Relaxed surfaces of Nd2Be2GeO7 (P-421m)

Miller indices refer to the conventional cell with roughly a = 7.6 Å, c = 4.9 Å. A slab's termination, or an adsorbate's site, needn't be the most stable one. Unless it was free, the lattice is the bulk crystal's, which may come from another functional.

A (100) slab (8 Be, 4 Ge, 8 Nd and 28 O atoms), relaxed in r2SCAN:
48
Lattice="4.896 0 0 0 7.5805 0 0 0 29.5131" pbc="T T F"
O 4.093 4.568 7.714
O 3.505 0.856 8.133
Nd 2.722 6.315 8.079
Be 0.073 1.074 8.384
O 0.888 2.378 8.649
O 0.886 7.468 8.935
Ge 4.885 3.816 9.037
O 1.081 5.058 9.701
Be 0.285 6.516 10.063
O 3.595 6.463 10.184
Nd 2.414 1.289 10.259
O 3.863 3.282 10.394
O 1.029 7.043 11.505
Nd 2.436 4.993 11.691
O 1.361 2.746 11.819
Be 4.68 2.81 11.845
O 3.889 1.324 12.228
Ge 0.002 0.024 12.82
O 4.058 3.783 12.902
O 3.92 6.282 13.43
Be 4.704 4.808 13.893
O 1.382 4.875 13.952
O 0.988 0.612 14.144
Nd 2.411 2.591 14.081
O 3.908 4.403 15.369
Nd 2.485 6.381 15.432
Be 0.192 1.018 15.62
O 3.514 1.085 15.561
O 0.976 2.492 16.083
O 0.837 7.574 16.611
Ge 4.894 3.814 16.693
O 1.007 5.114 17.285
O 3.535 6.536 17.694
Be 0.216 6.6 17.668
Nd 2.46 1.202 17.822
O 3.867 3.253 18.008
O 1.033 7.072 19.119
O 1.301 2.673 19.329
Nd 2.482 5.079 19.254
Be 4.611 2.725 19.45
O 3.815 1.268 19.812
Ge 0.011 0.025 20.476
O 4.01 3.678 20.578
O 4.008 6.168 20.864
Be 4.823 4.864 21.129
Nd 2.173 2.524 21.435
O 1.391 4.646 21.38
O 0.803 0.778 21.799

A (201) slab (16 Be, 8 Ge, 16 Nd and 56 O atoms), relaxed in r2SCAN:
96
Lattice="7.5805 0 0 0 12.3833 0 0 0 27.2082" pbc="T T F"
O 6.925 0.021 7.915
O 6.23 3.37 8.08
O 3.097 11.701 8.144
Be 4.917 4.162 8.439
O 3.773 3.203 8.457
Nd 5.031 1.147 8.601
O 4.292 8.633 8.58
O 0.465 5.513 8.718
Be 6.599 11.202 8.739
Nd 6.411 7.336 8.793
Ge 3.739 10.277 8.978
O 1.263 2.68 9.107
Ge 7.569 3.862 9.074
O 4.911 5.592 9.085
Nd 1.242 0.308 9.416
O 0.888 8.118 9.371
Nd 2.514 6.513 9.543
O 5.234 11.069 9.519
Be 2.756 3.106 9.625
O 0.099 10.633 9.618
Be 1.052 9.494 10.108
O 2.577 10.09 10.295
O 3.25 1.514 10.363
O 6.393 1.086 10.474
O 6.935 3.863 10.749
O 2.745 4.337 10.694
O 6.199 7.343 11.137
Be 6.528 2.323 11.416
O 3.71 7.15 11.458
Nd 4.961 5.014 11.561
Be 4.856 8.139 11.569
Nd 6.437 11.29 11.665
O 0.539 9.352 11.791
O 1.277 6.567 11.95
Ge 3.797 1.507 12.024
O 1.105 12.188 12.022
O 5.061 2.708 12.247
Ge 0.013 7.746 12.182
O 4.922 9.444 12.298
Nd 1.201 4.175 12.503
O 7.552 2.187 12.589
O 4.398 12.336 12.568
Be 2.735 6.979 12.729
Nd 2.591 10.404 12.652
Be 1.021 1.08 12.95
O 2.47 1.966 13.08
O 6.469 5.011 13.432
O 3.213 5.473 13.376
O 7.003 7.692 13.833
O 2.679 8.155 13.776
O 6.26 11.199 14.128
Be 4.811 12.086 14.258
Be 6.526 6.186 14.479
O 0.608 0.83 14.64
Nd 6.381 2.762 14.557
O 3.762 10.978 14.62
Nd 4.991 8.991 14.705
O 1.131 3.721 14.91
Ge 3.804 5.419 15.026
O 1.271 10.458 14.961
O 4.896 0.978 15.186
Ge 0.007 11.659 15.184
O 5.067 6.598 15.258
O 4.329 3.813 15.417
Nd 2.647 1.875 15.543
Be 1.065 5.027 15.64
Nd 1.17 8.151 15.647
O 7.501 6.016 15.75
Be 2.738 10.842 15.792
O 2.409 5.822 16.071
O 6.535 8.828 16.514
O 3.145 9.302 16.459
O 2.603 12.08 16.735
O 7.04 11.652 16.845
O 6.367 3.075 16.913
Be 4.842 3.672 17.1
O 3.89 2.532 17.59
Be 6.546 10.06 17.583
O 1.443 2.096 17.689
Nd 6.304 6.653 17.665
Nd 5.033 0.474 17.792
O 4.679 5.048 17.837
O 1.121 7.574 18.123
Ge 3.779 9.304 18.134
O 5.053 10.485 18.102
Ge 7.529 2.889 18.23
Nd 2.621 5.829 18.415
Be 2.809 1.964 18.469
O 4.255 7.652 18.49
O 0.502 4.533 18.628
Nd 1.241 12.018 18.607
Be 1.126 9.003 18.769
O 7.563 9.963 18.751
O 6.887 1.464 19.064
O 2.439 9.795 19.128
O 3.134 0.762 19.294

A (211) slab (16 Be, 8 Ge, 16 Nd and 56 O atoms), relaxed in r2SCAN with the first 38 atoms held:
96
Lattice="9.0241 0 0 3.7116 11.1859 0 0 0 26.6321" pbc="T T F"
O 9.923 5.954 11.545
Be 1.485 0.365 11.634
O 4.693 10.069 11.644
Nd 3.387 6.306 11.687
O 3.152 0.17 12.029
Be 4.453 3.321 11.955
O 9.043 8.567 12.043
Nd 6.594 8.723 12.047
Ge 6.895 4.992 12.12
Nd 7.22 1.235 12.168
Be 3.498 9.373 12.378
O 0.684 1.406 12.507
Be 9.122 6.91 12.511
Nd 1.357 3.704 12.576
O 5.252 4.688 12.639
O 7.932 3.721 12.731
O 7.455 6.531 12.738
O 4.287 8.053 13.157
O 3.664 2.652 13.334
O 11.614 10.278 13.298
Ge 3.712 0.911 13.513
O 5.355 0.418 13.859
O 2.704 5.355 13.916
O 9.626 7.021 13.989
O 7.267 8.979 14.332
O 7.349 1.907 14.431
Be 7.853 3.389 14.421
Nd 9.755 9.33 14.474
Be 10.821 6.346 14.742
O 2.675 0.405 14.83
Nd 0.226 0.562 14.834
O 9.52 3.194 14.816
Ge 4.239 8.016 14.907
Nd 4.564 4.259 14.955
Be 6.154 1.211 15.165
O 7.052 4.43 15.295
Be 6.465 9.934 15.298
Nd 7.725 6.729 15.363
O 3.827 8.038 7.815
O 5.407 5.444 8.191
O 8.69 0.376 8.432
O 5.903 1.098 8.358
Ge 4.091 6.531 8.55
O 7.485 6.992 8.724
O 3.659 2.748 8.843
Nd 5.833 3.255 8.996
Be 7.158 0.624 9.068
O 2.697 5.622 9.116
Be 7.904 8.392 9.083
Ge 9.424 1.784 9.341
O 10.081 3.434 9.295
O 9.476 8.298 9.31
Nd 4.544 9.628 9.312
Nd 9.343 5.815 9.385
Be 6.33 6.212 9.362
Be 2.752 3.748 9.566
O 6.964 9.501 9.619
Nd 4.102 0.664 9.794
O 1.671 0.795 10.029
O 7.81 2.036 9.988
O 5.081 7.068 10.108
O 7.035 5.047 10.334
O 10.216 10.82 10.406
Ge 10.117 9.092 10.726
O 11.766 8.571 11.007
O 5.322 2.311 11.135
O 3.194 3.991 11.1
O 5.323 6.723 15.273
O 2.583 7.728 15.349
O 4.791 9.588 15.467
O 10.683 11.094 15.939
O 5.272 2.16 16.011
O 10.037 5.689 16.059
O 2.717 3.321 16.323
Ge 10.138 3.956 16.338
O 9.136 8.484 16.609
O 6.911 9.985 16.862
O 4.616 5.04 17.105
Be 5.345 6.431 17.137
O 0.912 0.793 17.229
Nd 3.577 1.426 17.337
Be 8.343 9.602 17.264
O 9.013 3.343 17.536
O 6.864 6.187 17.477
Nd 6.537 3.818 17.64
O 4.385 7.615 17.624
Nd 11.103 7.183 17.704
Ge 10.627 11.045 17.733
Be 8.923 1.815 17.763
Nd 4.878 9.695 17.955
Be 3.61 4.363 18.145
O 8.933 10.805 18.1
O 7.498 1.434 18.25
O 11.611 9.715 18.285
O 2.395 5.207 18.517
O 4.375 3.053 18.628

A (111) slab (12 Be, 6 Ge, 12 Nd and 42 O atoms), relaxed in r2SCAN with the first 24 atoms held:
72
Lattice="9.0241 0 0 2.6563 8.6243 0 0 0 25.768" pbc="T T F"
Be 8.594 3.014 11.375
Nd 6.066 1.148 11.522
O 8.515 1.294 11.467
O 6.927 3.445 11.467
O 6.821 8.368 11.575
Be 2.97 0.639 12.045
Be 7.326 6.963 12.045
O 2.177 4.939 12.202
O 3.759 2.141 12.356
O 8.993 7.275 12.356
O 9.098 3.386 12.809
Nd 4.036 6.312 12.832
O 2.062 0.081 13.208
O 6.524 6.259 13.208
Be 10.293 4.268 13.304
O 6.739 1.644 13.766
Nd 9.227 1.357 14.015
Ge 3.712 2.74 14
Nd 7.197 4.107 14.015
Ge 9.552 7.053 14
O 4.748 4.141 14.168
O 11.195 7.631 14.168
O 2.068 3.197 14.393
O 9.504 5.348 14.393
O 6.776 1.671 7.807
O 2.073 3.221 7.991
Be 1.936 4.761 8.012
O 9.528 5.345 7.991
Nd 8.795 3.163 8.05
Be 7.361 0.538 8.623
Be 5.865 2.564 8.623
O 8.924 0.721 8.786
O 6.5 4.004 8.786
O 5.037 7.05 8.973
O 2.821 5.415 9.097
Nd 6.715 8.29 9.224
O 4.809 2.036 9.629
O 9.201 8.309 9.629
Be 3.975 6.267 9.7
Nd 2.897 3.323 10.217
O 9.403 3.611 10.223
Nd 9.869 6.103 10.217
Ge 0.552 0.373 10.353
Ge 6.359 4.73 10.353
O 2.179 0.986 10.6
O 7.424 6.105 10.6
O 4.72 5.115 10.856
O 3.094 7.317 10.856
Be 5.943 1.057 15.003
O 4.265 1.492 15.117
O 8.521 7.949 15.117
Nd 6.073 7.815 15.155
O 4.206 6.437 15.324
Be 4.686 4.962 15.661
Be 2.937 7.33 15.661
O 0.952 0.326 16.083
O 6.432 5.126 16.083
Nd 1.639 4.542 16.446
O 6.378 1.378 16.513
O 8.528 2.965 16.532
O 3.843 4.124 16.661
O 10.913 6.771 16.661
Ge 0.59 1.448 17.365
Ge 7.398 4.45 17.365
O 6.867 8.402 17.365
Nd 4.31 2.084 17.478
Be 7.311 2.067 17.483
Nd 9.101 7.818 17.478
O 1.93 2.38 17.861
O 8.683 5.456 17.861
O 8.213 0.991 18.285
O 6.548 3.246 18.285
